Relaxed point defects in Ta3O6N (Cm)

Each is one defect in a periodic cell, named by the atoms that it adds and removes. Nearby atoms may have rearranged, and its site needn't be the most stable one. Unless it was free, the lattice is the bulk crystal's, which may come from another functional.

Ru in place of one Ta atom (N24O144RuTa71, atomic moments summing to 2.8 μB), relaxed in r2SCAN:
240
Lattice="5.9618 -7.7093 -10.3267 5.9618 7.7093 -10.3267 14.7617 0 10.3261" pbc="T T T"
O 11.86 0 -18.796
Ta 11.842 0 -16.93
O 14.081 0 -16.839
O 10.01 0 -16.718
O 14.615 -1.932 -14.879
O 12 0 -14.884
O 14.615 1.932 -14.879
Ta 11.855 0 -13.061
Ta 7.97 -3.85 -12.96
Ta 11.851 -3.851 -13
Ta 14.541 -1.927 -13.015
Ta 7.983 0 -12.958
Ta 14.541 1.927 -13.015
Ta 7.97 3.85 -12.96
Ta 11.851 3.851 -13
O 14.123 0 -12.946
O 10.021 -3.859 -12.819
O 10.025 0 -12.835
O 10.021 3.86 -12.819
N 12.39 -1.925 -12.571
N 22.781 0 -12.572
N 12.39 1.925 -12.571
O 8.194 -1.928 -12.483
N 16.402 -1.926 -12.48
O 18.558 0 -12.485
O 8.194 1.928 -12.483
N 16.402 1.926 -12.48
O 14.405 -1.928 -10.756
O 24.781 0.001 -10.755
O 14.405 1.929 -10.756
O 12.301 -3.854 -10.743
N 18.428 -1.926 -10.654
N 8.057 0 -10.652
O 12.314 0 -10.741
N 18.428 1.926 -10.654
O 12.301 3.854 -10.743
N 8.056 -3.85 -10.649
N 8.056 3.85 -10.649
O 10.437 -5.789 -10.363
O 10.446 -1.923 -10.364
O 20.841 0 -10.38
O 10.446 1.923 -10.363
O 10.437 5.789 -10.363
O 6.297 -5.783 -10.345
Ta 8.589 -5.748 -10.277
O 6.306 -1.929 -10.316
Ta 8.596 -1.92 -10.289
Ta 12.413 -1.918 -10.329
Ta 16.328 -1.921 -10.329
O 16.672 0 -10.31
Ta 19.005 0 -10.302
Ta 22.855 0 -10.315
O 6.306 1.929 -10.316
Ta 8.596 1.92 -10.289
Ta 12.413 1.919 -10.329
Ta 16.328 1.922 -10.329
Ta 8.589 5.749 -10.278
O 6.296 5.783 -10.345
O 12.612 -5.778 -8.488
O 18.784 -3.86 -8.453
O 8.419 -1.924 -8.451
O 12.614 -1.926 -8.493
O 18.801 0 -8.462
O 22.972 0 -8.482
O 8.419 1.924 -8.451
O 12.613 1.927 -8.493
O 18.784 3.861 -8.453
O 12.612 5.778 -8.488
O 8.414 -5.766 -8.447
O 5.842 -3.847 -8.424
O 16.203 -1.93 -8.424
O 5.83 0 -8.424
O 16.203 1.93 -8.424
O 5.842 3.846 -8.424
O 8.413 5.767 -8.447
O 10.45 -5.78 -6.636
O 20.816 -3.857 -6.639
O 10.452 -1.926 -6.635
O 20.821 0 -6.633
O 10.452 1.926 -6.635
O 20.816 3.857 -6.639
O 10.45 5.78 -6.636
O 6.399 -5.776 -6.474
Ta 8.624 -5.782 -6.49
Ta 12.434 -5.782 -6.473
Ta 16.235 -5.781 -6.484
Ta 5.874 -3.859 -6.489
O 8.112 -3.851 -6.502
O 12.417 -3.854 -6.483
O 16.756 -3.855 -6.464
Ta 18.991 -3.853 -6.505
O 6.392 -1.926 -6.463
Ta 8.626 -1.927 -6.499
Ta 12.437 -1.927 -6.48
Ta 16.236 -1.926 -6.491
O 18.475 -1.927 -6.513
O 22.774 -1.929 -6.472
Ta 5.872 0 -6.496
O 8.106 0 -6.504
O 12.418 0 -6.484
O 16.755 0 -6.469
Ta 18.999 0 -6.514
Ta 22.815 0 -6.471
O 6.392 1.926 -6.463
Ta 8.626 1.927 -6.499
Ta 12.437 1.927 -6.48
Ta 16.236 1.926 -6.491
O 18.476 1.927 -6.513
O 22.774 1.929 -6.471
Ta 5.874 3.859 -6.489
O 8.112 3.851 -6.502
O 12.418 3.855 -6.483
O 16.756 3.855 -6.464
Ta 18.991 3.853 -6.505
O 6.399 5.776 -6.474
Ta 8.624 5.781 -6.49
Ta 12.434 5.782 -6.473
Ta 16.235 5.781 -6.484
O 14.408 -5.783 -6.345
O 4.046 -3.859 -6.35
O 14.408 -1.926 -6.349
O 4.043 0 -6.336
O 14.408 1.927 -6.349
O 4.046 3.86 -6.35
O 14.408 5.784 -6.345
O 19.014 -3.848 -4.56
O 8.65 -1.923 -4.553
O 19.012 0 -4.563
O 8.65 1.923 -4.553
O 19.014 3.848 -4.559
O 12.288 -5.782 -4.473
O 16.417 -5.778 -4.509
O 22.653 -3.857 -4.476
O 6.048 -3.85 -4.514
O 12.29 -1.926 -4.475
O 16.413 -1.927 -4.515
O 6.04 0 -4.509
O 22.659 0 -4.474
O 12.29 1.926 -4.475
O 16.413 1.926 -4.515
O 6.048 3.85 -4.514
O 22.653 3.857 -4.476
O 12.288 5.782 -4.473
O 16.417 5.778 -4.509
Ta 16.254 -5.777 -2.667
Ta 18.947 -3.849 -2.698
Ta 8.583 -1.93 -2.691
Ta 16.252 -1.927 -2.674
Ta 2.069 0 -2.651
Ta 5.91 0 -2.671
Ta 18.949 0 -2.703
Ta 8.583 1.93 -2.691
Ta 16.252 1.928 -2.674
Ta 18.947 3.848 -2.698
Ta 16.254 5.777 -2.667
Ta 12.371 -5.782 -2.626
O 18.541 -5.778 -2.608
O 8.163 -3.854 -2.607
Ta 12.373 -1.925 -2.63
O 18.522 -1.924 -2.609
O 8.154 0 -2.605
Ta 12.373 1.924 -2.63
O 18.522 1.924 -2.609
O 8.163 3.854 -2.607
Ta 12.371 5.782 -2.626
O 18.541 5.778 -2.608
O 14.428 -5.783 -2.496
O 14.424 -1.928 -2.494
O 4.067 0 -2.468
O 14.424 1.928 -2.494
O 14.428 5.783 -2.496
O 12.592 -3.853 -2.156
N 16.793 -3.855 -2.236
N 20.803 -3.843 -2.161
O 2.226 -1.923 -2.153
N 6.431 -1.927 -2.232
N 10.439 -1.924 -2.152
O 12.593 0 -2.154
N 16.79 0 -2.234
N 20.803 0 -2.159
O 2.226 1.923 -2.153
N 6.431 1.927 -2.232
N 10.439 1.924 -2.152
N 20.803 3.843 -2.161
O 12.592 3.853 -2.156
N 16.793 3.855 -2.236
O 16.716 -5.782 -0.419
O 18.802 -3.847 -0.428
O 8.44 -1.927 -0.422
O 16.709 -1.928 -0.417
O 6.344 0 -0.409
O 18.802 0 -0.43
O 8.44 1.928 -0.422
O 16.709 1.929 -0.417
O 18.802 3.848 -0.428
O 16.717 5.782 -0.419
N 12.459 -1.926 -0.324
N 2.074 0 -0.296
N 12.459 1.926 -0.324
Ru 0.116 0.001 -0.109
O 10.713 -3.855 0.017
Ta 13.001 -3.855 0.034
O 14.851 -3.854 -0.034
Ta 16.813 -3.859 0.003
Ta 20.711 -3.87 -0.001
Ta 6.451 -1.93 0.005
Ta 10.362 -1.928 0.001
O 10.711 0 0.023
Ta 12.997 0 0.05
O 14.849 0 -0.032
Ta 16.812 0 -0.011
Ta 20.716 0.001 -0.009
Ta 6.451 1.931 0.005
Ta 10.361 1.93 0.001
O 10.713 3.856 0.017
Ta 13.001 3.855 0.034
O 14.851 3.854 -0.034
Ta 16.813 3.859 0.003
Ta 20.711 3.872 -0.001
O 17.02 -3.856 1.838
O 17.022 0 1.832
O 17.02 3.856 1.838
O 10.245 -1.925 1.908
O 12.832 0 1.889
O 10.245 1.924 1.908
O 14.856 0 3.694
Ta 16.839 -3.858 3.848
O 12.514 -1.926 3.832
O 6.454 0 3.842
Ta 13.031 0 3.848
Ta 16.839 0 3.821
O 12.514 1.926 3.832
Ta 16.839 3.858 3.848
O 16.82 -1.926 3.851
O 10.801 0 3.879
O 16.82 1.926 3.851
O 13.101 0 5.802
O 16.666 0 5.854
Ta 12.963 0 7.67
N 14.868 0 8.246
